Relaxed point defects in HoNi2Al5 (Immm)

Each is one defect in a periodic cell, named by the atoms that it adds and removes. Nearby atoms may have rearranged, and its site needn't be the most stable one. Unless it was free, the lattice is the bulk crystal's, which may come from another functional.

One interstitial S atom (Al40Ho8Ni16S), relaxed in r2SCAN with the lattice free:
65
Lattice="-7.8308 7.1699 0 0 -7.1699 9.2713 15.6615 -14.3397 18.5426" pbc="T T T"
Al -5.871 4.935 1.467
Ni -1.945 0.012 2.338
Al -3.918 1.339 3.128
Al -0.012 -1.356 3.164
Ho -5.871 3.59 4.546
Al -1.956 0.007 4.634
Al -0.046 -1.354 6.082
Al -3.936 1.338 6.063
Ni -1.966 0.012 6.93
Ni 0 -3.602 6.952
Ni 3.919 -3.602 6.952
Al 1.96 -2.443 7.471
Al 1.96 -5.024 7.801
Al -1.916 -2.213 7.815
Al 0.009 -3.664 9.27
Al 3.91 -3.664 9.27
Al -3.86 -3.547 9.27
Ho -3.917 -0.054 9.27
Al 1.96 -5.024 10.738
Al -1.916 -2.213 10.724
Al -1.896 -4.891 10.812
Al 1.96 -2.443 11.068
Ni 5.865 -7.158 11.609
Ni -3.898 -3.588 11.557
Ni 0 -3.602 11.587
Ni 3.919 -3.602 11.587
Ni 1.96 -7.216 11.653
Al 3.932 -8.526 12.435
Al 7.785 -8.524 12.458
Al 0.025 -5.832 12.477
Al 3.894 -5.832 12.477
Al 5.875 -7.162 13.905
Ho -1.956 -3.587 13.905
Ho 9.79 -10.75 13.993
Al 1.96 -7.176 13.965
Al 3.966 -8.524 15.353
Al 7.818 -8.526 15.375
Al 0.007 -5.831 15.411
Al 3.912 -5.831 15.411
Ni 5.885 -7.158 16.201
Ni 7.817 -10.758 16.253
Ni 1.96 -7.199 16.307
Al 5.816 -12.061 16.999
Al 9.79 -12.046 17.071
Al 5.836 -9.383 17.087
Al 9.79 -9.405 17.072
Ho 7.568 -13.929 18.541
Ho 12.013 -13.929 18.541
Al 7.78 -10.717 18.541
S 1.96 -8.101 18.541
Ho 7.837 -7.224 18.541
Al 9.79 -12.046 20.011
Al 5.836 -9.383 19.995
Al 5.816 -12.061 20.083
Ni 9.79 -14.369 20.775
Ni 7.817 -10.758 20.828
Al 11.796 -15.694 21.729
Al 7.838 -13.001 21.67
Al 9.79 -14.346 23.117
Ho 5.875 -10.757 23.177
Al 11.763 -15.696 24.647
Al 7.856 -13.002 24.605
Ni 9.79 -14.386 25.429
Ni 11.764 -17.927 25.525
Al 13.765 -19.23 26.27
